Relaxed structures: P4/mmm TiAl(101) on Pnma MoO3(100)

6 cells of TiAl(101) on 6 of MoO3(100), with [010] along [021]; the film is strained by +4.8% and −0.9% in the plane and −0.4% along its normal. The learned potential PET-MAD placed the film on the substrate, for up to three pairs of terminations. DFT then relaxed up to 6 Å on each side of the interface, with the rest of the substrate held and the rest of the film rigid, and the same atoms of each slab alone.

The strained slab of P4/mmm TiAl(101) alone (30 Al and 30 Ti atoms), relaxed in r2SCAN+rVV10:
60
Lattice="7.3737 3.9015 0 -7.3737 7.8029 0 0 0 22.4" pbc="T T F"
Al 1.742 3.423 6.549
Al 4.2 4.724 6.549
Al -3.174 6.674 6.549
Al -0.716 7.975 6.549
Al 1.742 9.275 6.55
Al -0.716 2.123 6.55
Ti -3.146 3.714 6.679
Ti -0.687 5.015 6.679
Ti 1.77 6.314 6.678
Ti -5.603 8.266 6.679
Ti -3.146 9.566 6.679
Ti -0.688 10.866 6.679
Ti 0.987 1.88 8.906
Ti 3.445 3.18 8.906
Al -1.466 3.506 8.897
Ti 5.903 4.481 8.906
Al 0.992 4.806 8.897
Ti -3.928 5.131 8.906
Al 3.45 6.106 8.897
Ti -1.47 6.431 8.906
Al -6.382 6.757 8.897
Ti 0.987 7.732 8.906
Al -3.924 8.057 8.897
Al -1.466 9.357 8.897
Al 0.213 0.374 11.197
Al 2.671 1.675 11.197
Al 5.129 2.975 11.197
Ti 0.213 3.3 11.197
Ti 2.671 4.601 11.197
Al -2.244 4.926 11.197
Ti 5.129 5.902 11.197
Al 0.213 6.227 11.197
Ti -4.702 6.552 11.197
Al 2.671 7.527 11.197
Ti -2.244 7.852 11.197
Ti 0.214 9.153 11.197
Al -0.564 1.794 13.498
Al 1.894 3.095 13.498
Ti -3.021 3.426 13.474
Al 4.351 4.395 13.498
Ti -0.564 4.727 13.474
Ti 1.894 6.027 13.474
Al -3.022 6.346 13.498
Al -0.564 7.646 13.498
Ti -5.479 7.978 13.474
Al 1.894 8.947 13.498
Ti -3.021 9.279 13.474
Ti -0.564 10.579 13.474
Ti 1.114 1.592 15.731
Ti 3.572 2.892 15.731
Ti 6.03 4.193 15.731
Ti -3.802 4.843 15.731
Ti -1.344 6.143 15.731
Ti 1.114 7.444 15.731
Al -1.329 3.198 15.837
Al 1.129 4.498 15.837
Al 3.587 5.799 15.837
Al -3.787 7.75 15.837
Al -1.329 9.05 15.837
Al 1.129 10.351 15.837
